Relaxed structures: GaAs0.75Sb0.25/AlAs on In0.375Al0.625As(001)

Each layer is strained to the substrate's lattice, and an alloy is one quasirandom cell.

A superlattice of the two layers (Al24As42Ga24Sb6), relaxed in r2SCAN:
96
Lattice="8.235 0 0 0 8.235 0 0 0 33.6655" pbc="T T T"
Ga 0.075 4.094 0.639
Ga -0.001 0.026 0.716
Ga 4.039 4.118 0.679
Ga 4.121 0.001 0.757
As 2.04 0.016 2.103
As 2.038 4.099 2.095
As 6.2 0.025 2.154
Sb 6.195 4.107 2.155
Ga 1.986 6.177 3.44
Ga 2.053 2.054 3.518
Ga 6.287 6.276 3.591
Ga 6.184 1.976 3.666
As 0.056 2.043 4.986
As 4.063 2.038 4.982
As 0.073 6.192 4.981
Sb 4.08 6.19 4.982
Ga 0.115 0.003 6.385
Ga 4.019 4.021 6.436
Ga 0.098 4.114 6.369
Ga 4.002 0.09 6.464
As 2.041 0.015 7.897
Sb 6.19 0.015 7.891
As 2.045 4.102 7.889
Sb 6.188 4.101 7.891
Ga 2.043 2.045 9.294
Ga 2.058 6.19 9.278
Ga 6.189 2.058 9.479
Ga 6.173 6.176 9.455
As 0.054 2.047 10.751
As 4.064 2.047 10.756
As 0.049 6.19 10.753
As 4.064 6.19 10.756
Ga 0.109 4.103 12.088
Ga 4.001 4.12 12.112
Ga 0.028 0.019 12.157
Ga 4.086 0.001 12.181
As 6.193 0.023 13.538
Sb 6.189 4.11 13.542
As 2.039 0.015 13.583
As 2.038 4.102 13.585
Ga 1.969 6.181 14.927
Ga 2.051 2.052 15.008
Ga 6.276 6.278 14.978
Ga 6.178 1.975 15.053
As 0.008 2.04 16.427
As 4.105 2.037 16.428
As 0.016 6.196 16.43
Sb 4.109 6.193 16.418
Al 0.018 0.008 17.829
Al 8.231 4.11 17.794
Al 4.098 0.096 17.918
Al 4.121 4.017 17.879
As 6.198 0.018 19.227
As 2.037 4.097 19.218
As 6.198 4.097 19.22
As 2.035 0.019 19.264
Al 2.035 2.067 20.634
Al 6.2 2.059 20.624
Al 2.055 6.167 20.596
Al 6.178 6.174 20.587
As 4.12 2.061 21.977
As 8.232 2.061 22.021
As 4.119 6.172 21.968
As 8.232 6.172 21.976
Al 4.119 4.119 23.356
Al 8.233 4.125 23.372
Al -0.001 8.225 23.367
Al 4.118 8.232 23.351
As 2.062 4.12 24.736
As 6.172 4.12 24.737
As 2.062 8.231 24.736
As 6.172 8.231 24.736
Al 2.059 2.058 26.111
Al 6.175 2.06 26.109
Al 2.06 6.175 26.115
Al 6.174 6.174 26.113
As 4.119 2.061 27.486
As 8.233 2.061 27.487
As 4.119 6.172 27.486
As 8.233 6.172 27.487
Al 0 4.117 28.871
Al 4.117 4.119 28.866
Al 4.124 8.232 28.852
Al 8.229 8.234 28.857
As 2.062 4.121 30.25
As 6.172 4.121 30.247
As 2.062 8.231 30.208
As 6.172 8.231 30.241
Al 2.07 2.036 31.592
Al 6.167 2.057 31.613
Al 2.06 6.198 31.607
Al 6.174 6.178 31.628
As 0.012 2.04 32.94
As 4.108 2.041 32.99
As 0.01 6.195 32.985
As 4.106 6.195 32.994
